Relaxed structures from a DFT study of these cases:
- bis(2,4-dimethylpentadienyl)ruthenium adsorbed on bare W(110)
- the reaction Ru(dmpd)2 → C14H21Ru* + H* (by C-H scission; Ru(dmpd)2 = bis(2,4-dimethylpentadienyl)ruthenium) on bare W(110)
- the reaction Ru(dmpd)2 → Ru(dmpd)* + dmpd* (Ru(dmpd)2 = bis(2,4-dimethylpentadienyl)ruthenium) on bare W(110)

They can include metastable forms and reference structures, such as a clean host or a free molecule. Learned potentials proposed many of the starting structures, and made any amorphous part.

A slab (C14H22RuW64), relaxed in r2SCAN+rVV10 with the first 32 atoms held:
101
Lattice="10.9511 0 0 -3.6504 10.3248 0 0 0 30" pbc="T T F"
W 0.913 1.291 6
W 3.65 1.291 6
W 6.388 1.291 6
W 9.126 1.291 6
W 0 3.872 6
W 2.738 3.872 6
W 5.476 3.872 6
W 8.213 3.872 6
W -0.913 6.453 6
W 1.825 6.453 6
W 4.563 6.453 6
W 7.301 6.453 6
W -1.825 9.034 6
W 0.913 9.034 6
W 3.65 9.034 6
W 6.388 9.034 6
W 0 0 8.235
W 2.738 0 8.235
W 5.476 0 8.235
W 8.213 0 8.235
W -0.913 2.581 8.235
W 1.825 2.581 8.235
W 4.563 2.581 8.235
W 7.301 2.581 8.235
W -1.825 5.162 8.235
W 0.913 5.162 8.235
W 3.65 5.162 8.235
W 6.388 5.162 8.235
W -2.738 7.744 8.235
W 0 7.744 8.235
W 2.738 7.744 8.235
W 5.476 7.744 8.235
W 5.487 3.885 10.44
W 0.913 1.283 10.481
W 3.635 1.294 10.482
W 6.382 1.292 10.484
W 9.129 1.288 10.477
W 0.003 3.857 10.472
W 2.735 3.871 10.516
W 8.217 3.868 10.465
W -0.905 6.449 10.473
W 1.838 6.453 10.478
W 4.56 6.462 10.475
W 7.296 6.458 10.472
W -1.83 9.026 10.461
W 0.913 9.035 10.487
W 3.647 9.039 10.481
W 6.384 9.034 10.488
W 10.947 0.005 12.62
W 7.313 2.575 12.628
W 6.415 5.166 12.611
W 9.094 5.178 12.61
W 5.488 7.747 12.633
W -2.74 7.751 12.643
W -0.051 7.789 12.619
W 1.885 10.266 12.642
W 2.756 0.032 12.68
W 4.632 2.612 12.726
W 10.036 2.576 12.668
W 3.697 5.137 12.668
W 0.907 5.183 12.741
W 2.717 7.717 12.682
W 4.569 10.321 12.654
W 1.801 2.571 12.775
H -0.601 4.27 13.683
C 3.218 1.616 14.183
C 2.362 5.809 14.298
H 1.693 2.914 14.643
H 3.146 0.58 14.653
C 4.22 3.875 14.697
H 2.285 6.83 14.758
C 4.188 2.41 14.891
H 5.18 4.203 15.107
C 3.187 4.917 15.184
Ru 1.109 4.37 15.26
H -0.567 1.942 15.473
H 5.267 0.742 15.732
H -0.5 6.79 15.656
C 5.082 1.802 15.937
H -1.385 5.236 15.896
H 6.049 2.309 15.965
C -0.463 2.914 15.951
C -0.452 5.764 16.02
H 4.793 6.112 15.977
H 9.551 3.436 16.073
C 3.85 5.672 16.326
H 1.434 1.106 16.483
H 3.226 6.479 16.693
H 4.628 1.883 16.933
C 0.558 3.006 16.939
H 1.289 7.533 17.036
H 4.083 4.992 17.15
C 0.458 5.542 17.084
C 1.337 1.782 17.334
C 0.889 4.252 17.522
H 2.333 2.031 17.702
C 1.043 6.753 17.761
H 0.802 1.24 18.12
H 1.687 4.249 18.261
H 1.925 6.525 18.357
H 0.284 7.174 18.427

A slab (C14H22RuW64), relaxed in r2SCAN+rVV10 with the first 32 atoms held:
101
Lattice="10.9511 0 0 -3.6504 10.3248 0 0 0 30" pbc="T T F"
W 0.913 1.291 6
W 3.65 1.291 6
W 6.388 1.291 6
W 9.126 1.291 6
W 0 3.872 6
W 2.738 3.872 6
W 5.476 3.872 6
W 8.213 3.872 6
W -0.913 6.453 6
W 1.825 6.453 6
W 4.563 6.453 6
W 7.301 6.453 6
W -1.825 9.034 6
W 0.913 9.034 6
W 3.65 9.034 6
W 6.388 9.034 6
W 0 0 8.235
W 2.738 0 8.235
W 5.476 0 8.235
W 8.213 0 8.235
W -0.913 2.581 8.235
W 1.825 2.581 8.235
W 4.563 2.581 8.235
W 7.301 2.581 8.235
W -1.825 5.162 8.235
W 0.913 5.162 8.235
W 3.65 5.162 8.235
W 6.388 5.162 8.235
W -2.738 7.744 8.235
W 0 7.744 8.235
W 2.738 7.744 8.235
W 5.476 7.744 8.235
W 6.39 9.051 10.447
W 0.906 1.29 10.472
W 3.651 1.279 10.482
W 6.374 1.293 10.483
W 9.104 1.311 10.49
W -0.011 3.877 10.483
W 2.746 3.87 10.484
W 5.483 3.878 10.535
W 8.198 3.891 10.494
W 1.846 6.437 10.479
W 4.574 6.441 10.473
W -0.902 6.453 10.468
W 7.32 6.475 10.452
W -1.825 9.045 10.479
W 0.897 9.017 10.45
W 3.641 9.042 10.472
W -0.894 2.545 12.633
W 1.775 2.573 12.627
W 0.885 5.142 12.615
W 0.007 7.718 12.611
W 2.731 7.725 12.59
W -2.716 7.78 12.602
W 5.503 7.811 12.607
W 4.624 10.313 12.641
W 0.01 0.009 12.657
W 2.73 0.011 12.661
W 4.459 2.568 12.706
W 9.105 5.15 12.676
W 6.406 5.259 12.681
W 1.827 10.278 12.676
W 3.647 5.095 12.846
W 7.23 2.536 12.934
H 5.038 6.315 13.613
C 6.89 0.685 14.199
C 7.727 4.351 14.301
C 4.459 0.882 14.47
H 7.802 0.18 14.656
H 4.51 2.008 14.665
H 2.592 4.832 14.652
H 8.547 4.966 14.785
C 5.72 0.256 14.886
Ru 5.653 4.307 14.931
H 3.561 0.49 14.973
C 7.409 3.126 14.956
C 3.548 5.049 15.222
H 2.374 2.568 15.423
H 3.54 6.072 15.581
H 9.006 1.95 15.741
H 6.898 6.631 15.95
H 5.112 6.82 15.867
H 2.954 8.887 15.865
H 1.185 8.949 15.958
C 2.094 9.553 15.976
C 8.158 2.54 16.11
C 5.932 6.14 16.052
C 3.767 4.01 16.216
C 2.776 2.9 16.386
H 7.526 1.87 16.697
H 8.559 3.308 16.771
H 3.199 2.039 16.905
H 1.924 3.271 16.966
C 5.896 5.093 17.024
H 2.16 10.04 16.957
C 4.845 4.133 17.11
H 7.981 5.279 17.527
H 4.97 3.34 17.843
C 7.042 4.971 17.99
H 7.153 3.967 18.396
H 6.863 5.658 18.824

A slab (C14H22RuW64), relaxed in r2SCAN+rVV10 with the first 32 atoms held:
101
Lattice="10.9511 0 0 -3.6504 10.3248 0 0 0 30" pbc="T T F"
W 0.913 1.291 6
W 3.65 1.291 6
W 6.388 1.291 6
W 9.126 1.291 6
W 0 3.872 6
W 2.738 3.872 6
W 5.476 3.872 6
W 8.213 3.872 6
W -0.913 6.453 6
W 1.825 6.453 6
W 4.563 6.453 6
W 7.301 6.453 6
W -1.825 9.034 6
W 0.913 9.034 6
W 3.65 9.034 6
W 6.388 9.034 6
W 0 0 8.235
W 2.738 0 8.235
W 5.476 0 8.235
W 8.213 0 8.235
W -0.913 2.581 8.235
W 1.825 2.581 8.235
W 4.563 2.581 8.235
W 7.301 2.581 8.235
W -1.825 5.162 8.235
W 0.913 5.162 8.235
W 3.65 5.162 8.235
W 6.388 5.162 8.235
W -2.738 7.744 8.235
W 0 7.744 8.235
W 2.738 7.744 8.235
W 5.476 7.744 8.235
W 0.91 1.296 10.479
W 3.648 1.298 10.468
W 6.385 1.296 10.474
W 9.132 1.291 10.481
W 8.217 3.848 10.458
W -0.003 3.865 10.509
W 2.722 3.884 10.496
W 5.483 3.877 10.458
W -0.902 6.444 10.478
W 7.3 6.446 10.468
W 1.814 6.457 10.489
W 4.555 6.459 10.476
W -1.839 9.029 10.462
W 0.908 9.039 10.476
W 3.651 9.045 10.471
W 6.379 9.026 10.468
W 7.329 2.573 12.618
W 3.706 5.145 12.628
W 6.378 5.163 12.628
W 9.107 5.189 12.631
W 5.473 7.746 12.623
W 8.162 7.786 12.615
W 1.855 10.286 12.634
W 4.544 10.316 12.614
W 0.013 0.019 12.662
W 4.567 2.547 12.67
W 1.891 2.591 12.714
W -0.058 7.785 12.66
W 2.706 7.753 12.676
W -0.899 10.317 12.655
W -0.888 2.614 12.765
W 0.925 5.197 12.814
H -1.745 6.094 14.33
C 3.06 1.568 14.405
H 4.219 1.697 14.436
H 3.552 5.723 14.429
C 2.408 5.964 14.39
C -0.572 6.06 14.386
H 3.04 0.401 14.566
H 0.298 0.495 14.58
H 2.48 7.137 14.569
H 9.658 1.461 14.748
H -0.438 7.162 14.683
C -0.187 1.528 14.782
Ru 0.972 3.487 15.076
C -0.379 5.219 15.614
C 2.68 2.158 15.738
H 8.578 4.411 15.818
C 2.105 5.408 15.753
H 4.572 3.198 15.915
C 0.177 1.838 16.174
H 4.195 5.205 16.321
C 0.833 5.262 16.329
C -1.641 4.973 16.404
C 3.923 2.551 16.507
C 1.534 1.957 16.563
H 4.496 1.638 16.717
C 3.25 5.571 16.721
H 8.842 5.931 16.67
H 9.119 2.17 16.853
H 3.38 6.647 16.899
C 10.057 1.754 17.222
H -1.434 4.428 17.324
H 0.808 5.047 17.395
H 9.87 0.704 17.474
H 3.699 3.036 17.454
H 1.687 2.179 17.618
H 3.058 5.096 17.683
H -0.609 2.275 18.137

A slab (C14H22RuW64), relaxed in r2SCAN+rVV10 with the first 32 atoms held:
101
Lattice="10.9511 0 0 -3.6504 10.3248 0 0 0 30" pbc="T T F"
W 0.913 1.291 6
W 3.65 1.291 6
W 6.388 1.291 6
W 9.126 1.291 6
W 0 3.872 6
W 2.738 3.872 6
W 5.476 3.872 6
W 8.213 3.872 6
W -0.913 6.453 6
W 1.825 6.453 6
W 4.563 6.453 6
W 7.301 6.453 6
W -1.825 9.034 6
W 0.913 9.034 6
W 3.65 9.034 6
W 6.388 9.034 6
W 0 0 8.235
W 2.738 0 8.235
W 5.476 0 8.235
W 8.213 0 8.235
W -0.913 2.581 8.235
W 1.825 2.581 8.235
W 4.563 2.581 8.235
W 7.301 2.581 8.235
W -1.825 5.162 8.235
W 0.913 5.162 8.235
W 3.65 5.162 8.235
W 6.388 5.162 8.235
W -2.738 7.744 8.235
W 0 7.744 8.235
W 2.738 7.744 8.235
W 5.476 7.744 8.235
W 0.914 1.287 10.484
W 3.651 1.29 10.471
W 6.387 1.292 10.469
W 9.129 1.297 10.474
W -0.002 3.869 10.473
W 2.735 3.869 10.472
W 5.46 3.882 10.482
W 8.204 3.877 10.471
W 1.834 6.441 10.475
W -0.913 6.454 10.467
W 4.561 6.455 10.507
W 7.286 6.462 10.478
W -1.824 9.034 10.473
W 0.922 9.028 10.478
W 3.668 9.036 10.47
W 6.391 9.037 10.472
W 0.002 0.007 12.635
W 5.471 0.019 12.626
W 8.216 0.014 12.613
W 1.826 2.566 12.63
W 4.553 2.565 12.622
W 7.299 2.569 12.617
W 10.029 2.581 12.64
W 0.903 5.146 12.62
W -1.826 5.168 12.608
W -2.717 7.758 12.622
W -0.026 7.754 12.626
W 2.741 0.001 12.654
W 3.643 5.149 12.745
W 6.388 5.166 12.706
W 2.682 7.765 12.715
W 5.487 7.76 12.732
H 7.152 4.671 14.43
H 4.925 8.312 14.621
C 5.268 6.035 14.697
H 0.625 5.365 14.836
C 2.394 7.531 14.927
C 3.924 5.444 15.08
C 6.398 5.156 15.185
C 2.653 6.113 15.193
C 5.413 7.454 15.181
H 1.421 7.828 15.318
H 3.156 8.275 15.293
H 3.942 4.422 15.446
H 6.416 7.739 15.485
C 1.462 5.284 15.577
H 1.698 4.23 15.709
H 6.038 4.276 15.717
H 7.094 5.722 15.805
H 1.006 5.683 16.487
Ru 3.96 7.112 16.696
H 1.834 9.738 17.157
H 4.188 9.813 17.424
H 0.844 8.414 17.793
H 4.029 3.857 17.865
H 5.835 5.415 17.909
C 4.239 8.841 17.909
C 1.709 9.047 17.993
C 5.204 6.257 18.184
C 2.968 8.255 18.22
H 2.382 4.305 18.345
C 3.843 5.903 18.488
C 3.44 4.457 18.561
C 2.831 6.89 18.616
H 5.086 8.738 18.573
H 1.816 6.53 18.762
H 5.73 6.996 18.776
H 1.493 9.649 18.881
H 3.643 4.071 19.565

A slab (C14H22RuW64), relaxed in r2SCAN+rVV10 with the first 32 atoms held:
101
Lattice="10.9511 0 0 -3.6504 10.3248 0 0 0 30" pbc="T T F"
W 0.913 1.291 6
W 3.65 1.291 6
W 6.388 1.291 6
W 9.126 1.291 6
W 0 3.872 6
W 2.738 3.872 6
W 5.476 3.872 6
W 8.213 3.872 6
W -0.913 6.453 6
W 1.825 6.453 6
W 4.563 6.453 6
W 7.301 6.453 6
W -1.825 9.034 6
W 0.913 9.034 6
W 3.65 9.034 6
W 6.388 9.034 6
W 0 0 8.235
W 2.738 0 8.235
W 5.476 0 8.235
W 8.213 0 8.235
W -0.913 2.581 8.235
W 1.825 2.581 8.235
W 4.563 2.581 8.235
W 7.301 2.581 8.235
W -1.825 5.162 8.235
W 0.913 5.162 8.235
W 3.65 5.162 8.235
W 6.388 5.162 8.235
W -2.738 7.744 8.235
W 0 7.744 8.235
W 2.738 7.744 8.235
W 5.476 7.744 8.235
W 5.487 3.885 10.439
W 0.913 1.283 10.48
W 3.634 1.294 10.482
W 6.381 1.292 10.485
W 9.129 1.287 10.477
W 0.003 3.857 10.471
W 2.734 3.87 10.516
W 8.216 3.868 10.465
W -0.905 6.449 10.474
W 1.838 6.453 10.478
W 4.561 6.462 10.475
W 7.297 6.458 10.472
W -1.83 9.026 10.461
W 0.913 9.035 10.488
W 3.648 9.04 10.48
W 6.384 9.034 10.487
W 10.946 0.005 12.621
W 7.311 2.575 12.627
W 6.416 5.166 12.611
W 9.095 5.177 12.611
W 5.489 7.746 12.633
W -2.74 7.751 12.643
W -0.052 7.79 12.62
W 1.884 10.265 12.642
W 2.755 0.033 12.681
W 4.632 2.61 12.727
W 10.035 2.575 12.664
W 3.7 5.136 12.668
W 0.907 5.184 12.743
W 2.718 7.715 12.682
W 4.569 10.32 12.653
W 1.798 2.573 12.778
H -0.599 4.269 13.682
C 3.213 1.62 14.186
C 2.369 5.82 14.29
H 1.687 2.932 14.645
H 3.14 0.586 14.657
C 4.224 3.879 14.694
H 2.3 6.846 14.744
C 4.185 2.414 14.892
H 5.187 4.201 15.103
C 3.2 4.931 15.177
Ru 1.12 4.396 15.267
H -0.558 1.98 15.5
H -0.478 6.826 15.646
H 5.246 0.74 15.745
C 5.076 1.804 15.94
H -1.369 5.278 15.904
H 4.817 6.125 15.95
H 6.05 2.299 15.958
C -0.453 2.955 15.973
C -0.434 5.804 16.019
H 9.559 3.476 16.093
C 3.873 5.694 16.307
H 1.438 1.144 16.519
H 3.255 6.509 16.669
H 4.628 1.9 16.937
C 0.568 3.05 16.961
H 1.322 7.575 17.007
H 4.105 5.022 17.138
C 0.48 5.588 17.082
C 1.341 1.827 17.366
C 0.906 4.3 17.532
H 2.338 2.074 17.734
C 1.075 6.805 17.742
H 0.804 1.291 18.154
H 1.705 4.3 18.268
H 1.957 6.579 18.338
H 0.32 7.238 18.404

A slab (C14H22RuW64), relaxed in r2SCAN+rVV10 with the first 32 atoms held:
101
Lattice="10.9511 0 0 -3.6504 10.3248 0 0 0 30" pbc="T T F"
W 0.913 1.291 6
W 3.65 1.291 6
W 6.388 1.291 6
W 9.126 1.291 6
W 0 3.872 6
W 2.738 3.872 6
W 5.476 3.872 6
W 8.213 3.872 6
W -0.913 6.453 6
W 1.825 6.453 6
W 4.563 6.453 6
W 7.301 6.453 6
W -1.825 9.034 6
W 0.913 9.034 6
W 3.65 9.034 6
W 6.388 9.034 6
W 0 0 8.235
W 2.738 0 8.235
W 5.476 0 8.235
W 8.213 0 8.235
W -0.913 2.581 8.235
W 1.825 2.581 8.235
W 4.563 2.581 8.235
W 7.301 2.581 8.235
W -1.825 5.162 8.235
W 0.913 5.162 8.235
W 3.65 5.162 8.235
W 6.388 5.162 8.235
W -2.738 7.744 8.235
W 0 7.744 8.235
W 2.738 7.744 8.235
W 5.476 7.744 8.235
W 0.903 1.287 10.466
W 3.645 1.292 10.457
W 6.392 1.297 10.456
W 9.127 1.292 10.477
W 0.004 3.869 10.487
W 2.736 3.881 10.5
W 5.46 3.889 10.472
W 8.215 3.873 10.471
W -0.905 6.448 10.477
W 1.842 6.441 10.509
W 4.541 6.467 10.504
W 7.294 6.452 10.474
W -1.832 9.038 10.465
W 0.929 9.025 10.468
W 3.649 9.032 10.47
W 6.387 9.03 10.479
W 0.011 0.002 12.642
W 5.458 0.037 12.605
W 8.234 0.022 12.601
W 4.603 2.54 12.602
W -0.91 2.587 12.646
W 7.317 2.588 12.627
W 6.396 5.165 12.63
W 9.111 5.159 12.629
W -0.056 7.744 12.587
W 8.187 7.743 12.643
W 5.474 7.753 12.639
W -0.924 10.305 12.608
W 1.804 2.589 12.653
W 0.863 5.19 12.738
W 3.654 5.159 12.798
W 2.74 7.723 12.79
H 1.613 8.85 14.145
C 3.437 3.326 14.334
H 4.154 2.445 14.543
H 2.436 2.862 14.632
H 0.898 4.318 14.584
C 2.43 8.541 14.93
H 5.912 4.97 15.121
H 3.261 9.225 15.056
C 0.952 5.225 15.261
C 3.819 4.332 15.381
H -0.031 5.668 15.401
H -0.298 7.973 15.422
H 4.798 8.369 15.398
H 5.716 3.302 15.632
Ru 2.8 6.449 15.59
C 5.299 4.308 15.744
C 4.705 7.505 16.045
H 5.633 6.948 16.123
C 1.716 8.234 16.147
C 0.236 8.391 16.283
H -0.022 9.455 16.307
C 2.979 4.546 16.531
C 1.61 4.914 16.5
H 5.443 4.635 16.775
C 3.891 7.472 17.211
H -0.146 7.921 17.19
C 2.517 7.871 17.26
H 3.447 4.503 17.511
C 0.856 5.013 17.796
H 0.099 5.795 17.758
H 0.333 4.067 17.968
H 1.993 7.648 18.185
H 5.244 6.159 18.261
C 4.447 6.87 18.476
H 1.516 5.189 18.647
H 3.687 6.382 19.087
H 4.89 7.673 19.072

A slab (C14H22RuW64), relaxed in r2SCAN+rVV10 with the first 32 atoms held:
101
Lattice="10.9511 0 0 -3.6504 10.3248 0 0 0 30" pbc="T T F"
W 0.913 1.291 6
W 3.65 1.291 6
W 6.388 1.291 6
W 9.126 1.291 6
W 0 3.872 6
W 2.738 3.872 6
W 5.475 3.872 6
W 8.213 3.872 6
W -0.913 6.453 6
W 1.825 6.453 6
W 4.563 6.453 6
W 7.301 6.453 6
W -1.825 9.034 6
W 0.913 9.034 6
W 3.65 9.034 6
W 6.388 9.034 6
W 0 0 8.235
W 2.738 0 8.235
W 5.476 0 8.235
W 8.213 0 8.235
W -0.913 2.581 8.235
W 1.825 2.581 8.235
W 4.563 2.581 8.235
W 7.301 2.581 8.235
W -1.825 5.162 8.235
W 0.913 5.162 8.235
W 3.65 5.162 8.235
W 6.388 5.162 8.235
W -2.738 7.744 8.235
W 0 7.744 8.235
W 2.738 7.744 8.235
W 5.475 7.744 8.235
W 6.374 1.301 10.449
W 0.911 1.272 10.462
W 3.643 1.289 10.496
W 9.119 1.291 10.483
W 0.005 3.863 10.483
W 2.743 3.871 10.504
W 5.473 3.873 10.498
W 8.213 3.889 10.452
W -0.914 6.454 10.475
W 1.831 6.451 10.485
W 4.578 6.465 10.46
W 7.3 6.461 10.475
W -1.835 9.031 10.476
W 0.894 9.029 10.455
W 3.645 9.045 10.484
W 6.387 9.035 10.48
W 0.009 0.012 12.634
W 10.017 2.576 12.62
W -1.817 5.152 12.605
W 0.006 7.734 12.605
W 5.469 7.737 12.632
W 8.208 7.742 12.633
W 2.729 7.773 12.625
W 2.736 0.02 12.663
W 5.488 -0.001 12.691
W 1.776 2.595 12.738
W 7.321 2.566 12.683
W 0.879 5.178 12.72
W 3.628 5.231 12.697
W 6.37 5.158 12.655
W 4.606 10.29 12.659
W 4.48 2.651 12.787
C 6.144 3.375 14.383
C 4.32 0.748 14.467
C 6.839 0.926 14.544
Ru 2.488 4.036 14.566
H 5.051 3.269 14.673
C 5.614 0.128 14.825
H 3.432 0.167 14.825
H 4.1 1.783 14.815
C 7.126 2.364 14.823
H 6.366 4.398 14.78
H 7.728 0.326 14.858
H -0.273 4.533 15.471
H -0.017 2.03 15.651
H 1.184 8.673 15.739
H 2.952 8.768 15.721
H 8.468 3.699 15.844
C 0.744 4.649 15.833
C 2.035 9.352 15.847
H 8.933 1.994 15.893
C 8.087 2.678 15.929
H 2.613 6.268 16.015
H 4.436 6.349 16.028
H 0.951 5.638 16.221
C 3.542 5.75 16.163
C 1.326 3.501 16.441
C 0.547 2.224 16.565
H 1.2 1.367 16.734
C 3.682 4.497 16.727
C 2.682 3.469 16.823
H 7.614 2.569 16.915
H 5.821 4.767 16.939
H 2.029 9.753 16.87
H 5.295 3.072 17.002
H 3.036 2.527 17.231
C 5.029 4.095 17.27
H -0.162 2.296 17.395
H 4.989 4.144 18.362

A slab (C14H22RuW64), relaxed in r2SCAN+rVV10 with the first 32 atoms held:
101
Lattice="10.9511 0 0 -3.6504 10.3248 0 0 0 30" pbc="T T F"
W 0.913 1.291 6
W 3.65 1.291 6
W 6.388 1.291 6
W 9.126 1.291 6
W 0 3.872 6
W 2.738 3.872 6
W 5.476 3.872 6
W 8.213 3.872 6
W -0.913 6.453 6
W 1.825 6.453 6
W 4.563 6.453 6
W 7.301 6.453 6
W -1.825 9.034 6
W 0.913 9.034 6
W 3.65 9.034 6
W 6.388 9.034 6
W 0 0 8.235
W 2.738 0 8.235
W 5.476 0 8.235
W 8.213 0 8.235
W -0.913 2.581 8.235
W 1.825 2.581 8.235
W 4.563 2.581 8.235
W 7.301 2.581 8.235
W -1.825 5.162 8.235
W 0.913 5.162 8.235
W 3.65 5.162 8.235
W 6.388 5.162 8.235
W -2.738 7.744 8.235
W 0 7.744 8.235
W 2.738 7.744 8.235
W 5.476 7.744 8.235
W 6.374 1.301 10.449
W 0.911 1.272 10.461
W 3.643 1.289 10.496
W 9.119 1.29 10.482
W 0.005 3.863 10.482
W 2.743 3.871 10.505
W 5.473 3.873 10.498
W 8.213 3.889 10.452
W -0.914 6.454 10.474
W 1.831 6.451 10.484
W 4.578 6.465 10.459
W 7.3 6.461 10.475
W -1.835 9.031 10.475
W 0.894 9.029 10.454
W 3.645 9.045 10.483
W 6.387 9.035 10.48
W 0.009 0.012 12.633
W 10.017 2.576 12.618
W -1.817 5.152 12.605
W 0.007 7.734 12.604
W 5.469 7.737 12.631
W 8.209 7.743 12.633
W 2.73 7.773 12.624
W 2.737 0.019 12.663
W 1.776 2.594 12.735
W 7.32 2.566 12.682
W 0.878 5.179 12.717
W 3.626 5.229 12.7
W 6.369 5.158 12.655
W 1.839 10.323 12.69
W 4.607 10.29 12.66
W 4.481 2.65 12.789
C 6.147 3.374 14.385
C 4.324 0.751 14.466
C 6.844 0.929 14.546
Ru 2.484 4.03 14.566
H 5.056 3.268 14.678
C 5.618 0.131 14.825
H 3.435 0.17 14.824
H 4.102 1.786 14.813
C 7.132 2.365 14.824
H 6.37 4.399 14.779
H 7.732 0.328 14.861
H -0.289 4.443 15.487
H 0.034 1.942 15.657
H 1.187 8.674 15.733
H 2.955 8.769 15.718
H 8.457 3.717 15.842
C 0.724 4.584 15.849
C 2.037 9.353 15.844
H 8.96 2.021 15.871
C 8.099 2.687 15.922
H 2.542 6.26 16.017
H 4.362 6.39 16.02
H 0.907 5.575 16.242
C 3.486 5.766 16.158
C 1.341 3.45 16.446
C 0.598 2.15 16.569
H 1.276 1.311 16.732
C 3.666 4.518 16.722
C 2.7 3.458 16.822
H 7.639 2.56 16.912
H 5.798 4.849 16.911
H 2.03 9.751 16.868
H 5.321 3.141 17.009
H 3.085 2.527 17.226
C 5.028 4.161 17.26
H -0.108 2.199 17.403
H 4.996 4.229 18.352

A slab (C14H22RuW64), relaxed in r2SCAN+rVV10 with the first 32 atoms held:
101
Lattice="10.9511 0 0 -3.6504 10.3248 0 0 0 30" pbc="T T F"
W 0.913 1.291 6
W 3.65 1.291 6
W 6.388 1.291 6
W 9.126 1.291 6
W 0 3.872 6
W 2.738 3.872 6
W 5.476 3.872 6
W 8.213 3.872 6
W -0.913 6.453 6
W 1.825 6.453 6
W 4.563 6.453 6
W 7.301 6.453 6
W -1.825 9.034 6
W 0.913 9.034 6
W 3.65 9.034 6
W 6.388 9.034 6
W 0 0 8.235
W 2.738 0 8.235
W 5.476 0 8.235
W 8.213 0 8.235
W -0.913 2.581 8.235
W 1.825 2.581 8.235
W 4.563 2.581 8.235
W 7.301 2.581 8.235
W -1.825 5.162 8.235
W 0.913 5.162 8.235
W 3.65 5.162 8.235
W 6.388 5.162 8.235
W -2.738 7.744 8.235
W 0 7.744 8.235
W 2.738 7.744 8.235
W 5.476 7.744 8.235
W 0.898 1.302 10.48
W 3.638 1.3 10.47
W 6.384 1.288 10.477
W 9.123 1.269 10.469
W 8.225 3.835 10.476
W -0.011 3.873 10.499
W 2.735 3.881 10.471
W 5.463 3.875 10.481
W -0.901 6.448 10.484
W 7.32 6.435 10.476
W 1.83 6.475 10.46
W 4.557 6.473 10.494
W -1.815 9.018 10.463
W 0.929 9.048 10.461
W 3.655 9.039 10.476
W 6.391 9.009 10.478
W 5.519 0.033 12.609
W 7.272 2.562 12.647
W 6.404 5.146 12.636
W 5.529 7.708 12.616
W 0.016 7.851 12.644
W -3.611 10.257 12.59
W 8.216 0.008 12.661
W 2.754 0.064 12.655
W 1.81 2.617 12.697
W 4.526 2.587 12.67
W 9.132 5.125 12.706
W 0.987 5.16 12.655
W 3.686 5.17 12.67
W -2.698 7.726 12.675
W 10.008 2.497 12.78
W 2.711 7.74 12.797
H 7.596 4.211 13.77
C -1.24 6.678 14.134
C 9.946 0.73 14.389
C 2.698 1.653 14.55
Ru 0.033 3.937 14.561
C 3.534 6.517 14.616
C 1.117 7.333 14.586
H 7.09 10.277 14.642
H 8.983 0.242 14.725
H 2.631 0.525 14.714
H 3.278 5.414 14.716
H 3.76 1.883 14.801
C 0.085 6.187 14.764
H -1.926 7.114 14.895
H 0.598 8.25 14.938
C 2.517 7.469 15
H 4.502 6.712 15.082
C 10.171 1.954 15.239
H 8.041 2.176 15.584
C 1.864 2.369 15.562
H 2.264 9.433 15.849
C 0.494 2.292 15.901
C 2.85 8.525 16.019
H 3.907 8.793 15.965
H 3.481 3.704 16.05
C 8.974 2.209 16.152
C -0.061 5.849 16.248
H -0.722 4.975 16.423
C 2.731 3.096 16.565
H 9.019 3.179 16.649
H 0.906 5.678 16.724
H -0.567 6.678 16.763
H 8.926 1.433 16.928
H 0.312 2.687 16.902
H 2.635 8.166 17.034
H 3.284 2.373 17.178
H 2.154 3.742 17.228

A slab (C14H22RuW64), relaxed in r2SCAN+rVV10 with the first 32 atoms held:
101
Lattice="10.9511 0 0 -3.6504 10.3248 0 0 0 30" pbc="T T F"
W 0.913 1.291 6
W 3.65 1.291 6
W 6.388 1.291 6
W 9.126 1.291 6
W 0 3.872 6
W 2.738 3.872 6
W 5.476 3.872 6
W 8.213 3.872 6
W -0.913 6.453 6
W 1.825 6.453 6
W 4.563 6.453 6
W 7.301 6.453 6
W -1.825 9.034 6
W 0.913 9.034 6
W 3.65 9.034 6
W 6.388 9.034 6
W 0 0 8.235
W 2.738 0 8.235
W 5.476 0 8.235
W 8.213 0 8.235
W -0.913 2.581 8.235
W 1.825 2.581 8.235
W 4.563 2.581 8.235
W 7.301 2.581 8.235
W -1.825 5.162 8.235
W 0.913 5.162 8.235
W 3.65 5.162 8.235
W 6.388 5.162 8.235
W -2.738 7.744 8.235
W 0 7.744 8.235
W 2.738 7.744 8.235
W 5.476 7.744 8.235
W 3.662 9.047 10.45
W 0.931 9.066 10.447
W 0.903 1.301 10.483
W 3.631 1.312 10.485
W 6.381 1.291 10.488
W 9.127 1.274 10.467
W 8.221 3.833 10.474
W -0.012 3.866 10.505
W 2.728 3.885 10.499
W 5.457 3.875 10.49
W -0.914 6.449 10.47
W 7.324 6.433 10.484
W 1.832 6.471 10.456
W 4.56 6.462 10.486
W -1.817 9.022 10.457
W 6.399 9.008 10.48
W 2.746 0.037 12.65
W 5.515 0.018 12.619
W 7.244 2.575 12.628
W 6.368 5.136 12.634
W 0.913 5.212 12.638
W 5.516 7.712 12.615
W 0.03 7.818 12.568
W -3.61 10.244 12.591
W 8.209 0.007 12.665
W 1.786 2.628 12.728
W 4.516 2.577 12.699
W 9.099 5.119 12.731
W 3.659 5.19 12.706
W 8.228 7.68 12.72
W 2.785 7.756 12.689
W 9.973 2.502 12.775
C 9.895 0.702 14.365
C 2.712 1.589 14.515
C 0.508 6.892 14.476
H -0.083 7.912 14.51
Ru 0.01 3.892 14.644
C 3.068 6.519 14.628
H 7.043 10.224 14.582
H 8.923 0.198 14.682
H 2.616 0.467 14.696
H 2.94 5.391 14.669
C -1.886 6.234 14.659
H 3.768 1.822 14.793
H -2.142 7.339 14.799
C 1.88 7.309 14.881
C -0.456 5.936 15.094
H 3.925 6.805 15.233
C 10.14 1.849 15.273
H 8.348 5.714 15.3
C 1.839 2.362 15.442
H 8.026 2.104 15.63
H 1.261 9.187 15.752
C 0.477 2.215 15.865
H 3.483 3.687 15.898
C 1.979 8.382 15.94
H 2.977 8.824 15.961
C 8.96 2.123 16.194
C 2.684 3.159 16.422
C -0.27 5.713 16.599
H 9.026 3.09 16.693
H 0.336 2.605 16.875
H 0.782 5.588 16.867
H 1.764 7.969 16.936
H 8.909 1.345 16.968
H 2.104 3.884 16.992
H -0.843 4.868 16.995
H 3.166 2.47 17.128
H -0.642 6.604 17.123
